Relaxed surfaces of NiOs6Ru3Zn2Cu6H2 (P3m1)

Miller indices refer to the conventional cell with roughly a = 2.7 Å, c = 38.0 Å. A slab's termination, or an adsorbate's site, needn't be the most stable one. Unless it was free, the lattice is the bulk crystal's, which may come from another functional.

A (01-14) slab (30 Cu, 10 H, 5 Ni, 30 Os, 15 Ru and 10 Zn atoms), relaxed in r2SCAN with the first 38 atoms held:
100
Lattice="2.7048 0 0 0 39.2107 0 0 0 25.2214" pbc="T T F"
Os 0 2.848 10.748
Os 0 9.507 10.718
Cu 0 28.97 10.753
Os 1.352 18.437 10.932
Cu 1.352 24.967 10.934
H 1.352 38.103 10.917
Ru 1.352 11.783 10.962
Ru 0 20.667 11.188
Os 0 5.275 11.759
Zn 0 31.324 11.782
Os 1.352 7.57 11.998
Os 1.352 14.24 11.965
Cu 1.352 27.25 11.98
H 1.352 0.55 12.118
Cu 1.352 33.493 12.052
Ru 0 16.55 12.201
Zn 0 23.161 12.182
Cu 0 35.583 12.342
Cu 1.352 37.719 12.62
Ni 0 1.138 12.777
Os 1.352 3.407 13.023
Os 1.352 10.067 12.992
Cu 1.352 29.529 13.027
Ru 0 12.343 13.236
Os 0 18.997 13.207
Cu 0 25.527 13.208
H 0 38.663 13.192
Ru 1.352 21.227 13.462
Os 1.352 5.835 14.034
Zn 1.352 31.884 14.056
Os 0 14.8 14.24
Os 0 8.13 14.273
Cu 0 27.81 14.255
Cu 0 34.053 14.327
H 0 1.109 14.392
Ru 1.352 17.109 14.476
Zn 1.352 23.721 14.457
Cu 1.352 36.143 14.616
Os 0 4.18 7.263
H 1.352 0.795 7.377
Zn 0 30.523 7.429
Os 1.352 6.407 7.523
Os 1.352 13.145 7.517
H 0 37.816 7.454
Ru 0 15.371 7.734
Zn 0 21.985 7.836
Cu 1.352 26.239 7.866
Cu 1.352 32.713 7.851
Ni 0 0.099 8.126
Cu 0 34.839 8.171
Cu 1.352 37.013 8.179
Os 1.352 2.287 8.478
Os 1.352 8.952 8.487
Cu 1.352 28.597 8.573
Ru 0 11.192 8.656
Os 0 17.853 8.704
Cu 0 24.418 8.819
Ru 1.352 20.041 8.89
Os 1.352 4.743 9.455
Zn 1.352 30.883 9.647
Os 0 7.027 9.704
Os 0 13.707 9.664
Cu 0 26.773 9.815
H 0 39.132 9.755
Ru 1.352 15.975 9.932
Cu 0 33.075 9.943
Zn 1.352 22.603 9.977
Cu 1.352 35.207 10.203
Cu 0 37.283 10.332
Ni 1.352 0.531 10.5
Cu 0 38.363 14.868
Ni 1.352 1.713 15.044
Cu 0 30.102 15.149
Os 0 3.974 15.327
Os 0 10.617 15.289
Cu 1.352 25.993 15.373
H 1.352 0.077 15.455
Ru 1.352 12.88 15.536
Os 1.352 19.524 15.507
Ru 0 21.749 15.79
Cu 1.352 28.363 16.297
Os 0 6.433 16.365
Os 1.352 8.679 16.52
Os 1.352 15.37 16.485
Zn 0 32.55 16.476
Cu 1.352 34.633 16.461
H 1.352 1.65 16.72
Ru 0 17.611 16.73
Cu 0 36.761 16.691
Zn 0 24.25 16.905
Cu 1.352 30.626 17.149
Cu 1.352 39.016 17.167
Cu 0 26.638 17.323
Ni 0 2.177 17.425
Os 1.352 4.412 17.424
Os 1.352 11.232 17.452
Ru 0 13.456 17.72
Os 0 20.094 17.69
Ru 1.352 22.228 17.949
H 0 0.514 18.001
